Relaxed crystal structures

Mn11Ge8 (Pnma), relaxed in r2SCAN:
{"group": "Pnma", "cell": {"a": 13.231, "b": 5.074, "c": 15.958}, "sites": [["Mn", "4c", 0.044, 0.25, 0.0974], ["Mn", "4c", 0.1312, 0.25, 0.5419], ["Mn", "4c", 0.1896, 0.25, 0.2483], ["Mn", "4c", 0.2506, 0.25, 0.9708], ["Mn", "4c", 0.3639, 0.25, 0.1532], ["Mn", "4c", 0.3748, 0.25, 0.4914], ["Mn", "4c", 0.4331, 0.25, 0.6975], ["Mn", "8d", 0.0595, 0.0016, 0.3793], ["Mn", "8d", 0.1342, 0.5036, 0.8263], ["Ge", "4c", 0.0057, 0.25, 0.2473], ["Ge", "4c", 0.0492, 0.25, 0.9382], ["Ge", "4c", 0.0833, 0.25, 0.6953], ["Ge", "4c", 0.2244, 0.25, 0.403], ["Ge", "4c", 0.2967, 0.25, 0.8075], ["Ge", "4c", 0.4436, 0.25, 0.0155], ["Ge", "8d", 0.2117, 0.5049, 0.1131]]}

Mn11Si8 (Pnma), relaxed in r2SCAN:
{"group": "Pnma", "cell": {"a": 12.783, "b": 4.843, "c": 15.34}, "sites": [["Mn", "4c", 0.0496, 0.25, 0.0952], ["Mn", "4c", 0.1356, 0.25, 0.5417], ["Mn", "4c", 0.1846, 0.25, 0.2471], ["Mn", "4c", 0.2543, 0.25, 0.9727], ["Mn", "4c", 0.3674, 0.25, 0.1498], ["Mn", "4c", 0.3735, 0.25, 0.4962], ["Mn", "4c", 0.4311, 0.25, 0.6958], ["Mn", "8d", 0.0603, 0.0013, 0.3777], ["Mn", "8d", 0.1342, 0.5026, 0.8274], ["Si", "4c", 0.0018, 0.25, 0.246], ["Si", "4c", 0.0501, 0.25, 0.9377], ["Si", "4c", 0.0836, 0.25, 0.6973], ["Si", "4c", 0.2255, 0.25, 0.3994], ["Si", "4c", 0.2944, 0.25, 0.8072], ["Si", "4c", 0.4509, 0.25, 0.0135], ["Si", "8d", 0.2151, 0.5041, 0.1162]]}

V11Ge8 (Pnma), relaxed in r2SCAN:
{"group": "Pnma", "cell": {"a": 13.383, "b": 4.981, "c": 16.109}, "sites": [["V", "4c", 0.0421, 0.25, 0.0917], ["V", "4c", 0.1292, 0.25, 0.5424], ["V", "4c", 0.197, 0.25, 0.2483], ["V", "4c", 0.2483, 0.25, 0.9707], ["V", "4c", 0.3626, 0.25, 0.1595], ["V", "4c", 0.3814, 0.25, 0.493], ["V", "4c", 0.4335, 0.25, 0.6941], ["V", "8d", 0.0596, 0.0013, 0.3786], ["V", "8d", 0.1369, 0.5077, 0.8231], ["Ge", "4c", 0.01, 0.25, 0.2439], ["Ge", "4c", 0.0505, 0.25, 0.9366], ["Ge", "4c", 0.0848, 0.25, 0.6955], ["Ge", "4c", 0.2253, 0.25, 0.4056], ["Ge", "4c", 0.2965, 0.25, 0.8045], ["Ge", "4c", 0.4427, 0.25, 0.0168], ["Ge", "8d", 0.2122, 0.5056, 0.1119]]}

Mn11Pb8 (Pnma), relaxed in r2SCAN:
{"group": "Pnma", "cell": {"a": 14.833, "b": 5.959, "c": 18.194}, "sites": [["Mn", "4c", 0.0309, 0.25, 0.098], ["Mn", "4c", 0.1188, 0.25, 0.5497], ["Mn", "4c", 0.2118, 0.25, 0.2518], ["Mn", "4c", 0.2433, 0.25, 0.9607], ["Mn", "4c", 0.3659, 0.25, 0.1662], ["Mn", "4c", 0.3744, 0.25, 0.4809], ["Mn", "4c", 0.4353, 0.25, 0.6925], ["Mn", "8d", 0.0487, -0.0052, 0.3803], ["Mn", "8d", 0.1344, 0.5215, 0.8306], ["Pb", "4c", 0.0228, 0.25, 0.2458], ["Pb", "4c", 0.0463, 0.25, 0.9402], ["Pb", "4c", 0.0899, 0.25, 0.7011], ["Pb", "4c", 0.2119, 0.25, 0.4113], ["Pb", "4c", 0.3014, 0.25, 0.8042], ["Pb", "4c", 0.4298, 0.25, 0.0179], ["Pb", "8d", 0.208, 0.5002, 0.1059]]}

Mn11Sn8 (Pnma), relaxed in r2SCAN:
{"group": "Pnma", "cell": {"a": 14.194, "b": 5.647, "c": 17.869}, "sites": [["Mn", "4c", 0.0295, 0.25, 0.0987], ["Mn", "4c", 0.1225, 0.25, 0.5523], ["Mn", "4c", 0.206, 0.25, 0.2486], ["Mn", "4c", 0.2431, 0.25, 0.9627], ["Mn", "4c", 0.3643, 0.25, 0.1541], ["Mn", "4c", 0.3696, 0.25, 0.4818], ["Mn", "4c", 0.4411, 0.25, 0.6936], ["Mn", "8d", 0.0404, -0.0022, 0.3776], ["Mn", "8d", 0.1386, 0.5103, 0.8356], ["Sn", "4c", 0.0101, 0.25, 0.2446], ["Sn", "4c", 0.0445, 0.25, 0.9433], ["Sn", "4c", 0.0981, 0.25, 0.7039], ["Sn", "4c", 0.2074, 0.25, 0.4082], ["Sn", "4c", 0.3069, 0.25, 0.8059], ["Sn", "4c", 0.4335, 0.25, 0.0121], ["Sn", "8d", 0.2045, 0.5015, 0.1071]]}
